Relaxed surfaces of CoNiCrNbO6 (R-3)

Miller indices refer to the conventional cell with roughly a = 5.0 Å, c = 27.9 Å. A slab's termination, or an adsorbate's site, needn't be the most stable one. Unless it was free, the lattice is the bulk crystal's, which may come from another functional.

A (0001) slab (4 Co, 4 Cr, 4 Nb, 4 Ni and 24 O atoms), relaxed in r2SCAN+rVV10:
40
Lattice="5.0503 0 0 -2.5252 4.3737 0 0 0 33.0747" pbc="T T F"
Ni 0 0 7.956
O -0.845 1.546 8.439
O 1.609 2.869 8.439
O -0.764 4.332 8.439
Nb 2.525 1.458 9.283
Co 0 2.916 9.842
O 3.336 0.164 10.768
O 0.999 1.402 10.768
O 3.24 2.807 10.768
Cr 0 0 11.706
Cr 2.525 1.458 12.097
O 1.51 0.073 13.031
O 4.233 1.271 13.031
O 1.833 3.03 13.031
Co 0 2.916 13.799
Nb 0 0 14.554
O 0.788 1.514 15.373
O -1.608 2.935 15.373
O 0.82 4.299 15.373
Ni 2.525 1.458 16.411
Ni 0 2.916 16.662
O 1.705 0.075 17.7
O 4.133 1.439 17.7
O 1.737 2.86 17.7
Nb 0 0 18.52
Co 2.525 1.458 19.274
O 0.692 1.344 20.043
O -1.707 3.103 20.043
O 1.015 4.301 20.043
Cr 0 2.916 20.977
Cr 0 0 21.367
O -0.715 1.566 22.305
O 1.526 2.972 22.305
O -0.811 4.209 22.305
Co 2.525 1.458 23.231
Nb 0 2.916 23.791
O 3.289 0.041 24.635
O 0.917 1.505 24.635
O 3.37 2.828 24.635
Ni 0 0 25.117

A (0001) slab with CO added as an adsorbate (1 C, 4 Co, 4 Cr, 4 Nb, 4 Ni and 25 O atoms, net moment 0.1 μB), relaxed in r2SCAN+rVV10 with the first 31 atoms held:
42
Lattice="5.0503 0 0 -2.5252 4.3737 0 0 0 33.0747" pbc="T T F"
Ni 0 0 6.706
O -0.845 1.546 7.189
O 1.609 2.869 7.189
O -0.764 4.332 7.189
Nb 2.525 1.458 8.033
Co 0 2.916 8.592
O 3.336 0.164 9.518
O 0.999 1.402 9.518
O 3.24 2.807 9.518
Cr 0 0 10.456
Cr 2.525 1.458 10.847
O 1.51 0.073 11.781
O 4.233 1.271 11.781
O 1.833 3.03 11.781
Co 0 2.916 12.549
Nb 0 0 13.304
O 0.788 1.514 14.123
O -1.608 2.935 14.123
O 0.82 4.299 14.123
Ni 2.525 1.458 15.161
Ni 0 2.916 15.412
O 1.705 0.075 16.45
O 4.133 1.439 16.45
O 1.737 2.86 16.45
Nb 0 0 17.27
Co 2.525 1.458 18.024
O 0.692 1.344 18.793
O -1.707 3.103 18.793
O 1.015 4.301 18.793
Cr 0 2.916 19.727
Cr 0 0 20.117
O -0.735 1.573 21.043
O 1.527 2.959 21.042
O -0.799 4.215 21.046
Co 2.527 1.463 21.992
Nb -0.015 2.915 22.535
O 0.888 1.461 23.31
O 3.358 0.01 23.372
O 3.353 2.85 23.37
Ni 5.037 0.01 24.154
C 1.025 0.071 25.655
O 1.774 0.113 26.506

A (0001) slab (4 Co, 4 Cr, 4 Nb, 4 Ni and 24 O atoms), relaxed in HSE06+D4 with the first 31 atoms held:
40
Lattice="5.0503 0 0 -2.5252 4.3737 0 0 0 33.0747" pbc="T T F"
Ni 0 0 6.706
O -0.845 1.546 7.189
O 1.609 2.869 7.189
O -0.764 4.332 7.189
Nb 2.525 1.458 8.033
Co 0 2.916 8.592
O 3.336 0.164 9.518
O 0.999 1.402 9.518
O 3.24 2.807 9.518
Cr 0 0 10.456
Cr 2.525 1.458 10.847
O 1.51 0.073 11.781
O 4.233 1.271 11.781
O 1.833 3.03 11.781
Co 0 2.916 12.549
Nb 0 0 13.304
O 0.788 1.514 14.123
O -1.608 2.935 14.123
O 0.82 4.299 14.123
Ni 2.525 1.458 15.161
Ni 0 2.916 15.412
O 1.705 0.075 16.45
O 4.133 1.439 16.45
O 1.737 2.86 16.45
Nb 0 0 17.27
Co 2.525 1.458 18.024
O 0.692 1.344 18.793
O -1.707 3.103 18.793
O 1.015 4.301 18.793
Cr 0 2.916 19.727
Cr 0 0 20.117
O -0.697 1.574 21.053
O 1.51 2.983 21.053
O -0.813 4.19 21.053
Co 2.525 1.458 21.954
Nb 0 2.916 22.529
O 3.281 0.02 23.378
O 0.902 1.523 23.378
O 3.393 2.831 23.378
Ni 0 0 23.858

A (0001) slab with CO added as an adsorbate (1 C, 4 Co, 4 Cr, 4 Nb, 4 Ni and 25 O atoms), relaxed in HSE06+D4 with the first 31 atoms held:
42
Lattice="5.0503 0 0 -2.5252 4.3737 0 0 0 33.0747" pbc="T T F"
Ni 0 0 6.706
O -0.845 1.546 7.189
O 1.609 2.869 7.189
O -0.764 4.332 7.189
Nb 2.525 1.458 8.033
Co 0 2.916 8.592
O 3.336 0.164 9.518
O 0.999 1.402 9.518
O 3.24 2.807 9.518
Cr 0 0 10.456
Cr 2.525 1.458 10.847
O 1.51 0.073 11.781
O 4.233 1.271 11.781
O 1.833 3.03 11.781
Co 0 2.916 12.549
Nb 0 0 13.304
O 0.788 1.514 14.123
O -1.608 2.935 14.123
O 0.82 4.299 14.123
Ni 2.525 1.458 15.161
Ni 0 2.916 15.412
O 1.705 0.075 16.45
O 4.133 1.439 16.45
O 1.737 2.86 16.45
Nb 0 0 17.27
Co 2.525 1.458 18.024
O 0.692 1.344 18.793
O -1.707 3.103 18.793
O 1.015 4.301 18.793
Cr 0 2.916 19.727
Cr 0 0 20.117
O -0.709 1.578 21.048
O 1.512 2.978 21.049
O -0.809 4.191 21.053
Co 2.524 1.461 21.962
Nb -0.014 2.914 22.52
O 0.878 1.498 23.334
O 3.399 2.842 23.401
O 0.798 4.37 23.386
Ni 5.038 0.001 24.083
C 1.194 0.155 25.597
O 1.992 0.307 26.371
